Relaxed surfaces of CsRu2As2 (I4/mmm)

Miller indices refer to the conventional cell with roughly a = 4.1 Å, c = 14.8 Å. A slab's termination, or an adsorbate's site, needn't be the most stable one. Unless it was free, the lattice is the bulk crystal's, which may come from another functional.

A (001) slab (4 As, 2 Cs and 4 Ru atoms), relaxed in RPBE:
10
Lattice="5.8566 0 0 0 5.8566 0 0 0 23.9592" pbc="T T F"
Cs 0 0 8.565
As 2.928 0 10.668
As 0 2.928 10.66
Ru 1.463 1.464 11.98
Ru 4.394 1.464 11.98
Ru 1.463 4.392 11.98
Ru 4.394 4.392 11.98
As 0 0 13.3
As 2.928 2.928 13.291
Cs 0 2.928 15.394

A (001) slab with H added as an adsorbate (4 As, 2 Cs, 1 H and 4 Ru atoms), relaxed in RPBE with the first 7 atoms held:
11
Lattice="5.8566 0 0 0 5.8566 0 0 0 23.9592" pbc="T T F"
Cs 0 0 7.315
As 2.928 0 9.418
As 0 2.928 9.41
Ru 1.463 1.464 10.73
Ru 4.394 1.464 10.73
Ru 1.463 4.392 10.73
Ru 4.394 4.392 10.73
H 2.928 0.959 11.667
As 2.928 3.047 12.1
As 0 5.849 12.083
Cs 0 2.946 14.175

A (001) slab with H added as an adsorbate (4 As, 2 Cs, 1 H and 4 Ru atoms), relaxed in RPBE with the first 7 atoms held:
11
Lattice="5.8566 0 0 0 5.8566 0 0 0 23.9592" pbc="T T F"
Cs 0 0 7.315
As 2.928 0 9.418
As 0 2.928 9.41
Ru 1.463 1.464 10.73
Ru 4.394 1.464 10.73
Ru 1.463 4.392 10.73
Ru 4.394 4.392 10.73
As 2.928 2.928 11.927
As 0 0 12.091
H 2.928 2.928 13.54
Cs 0 2.928 14.156
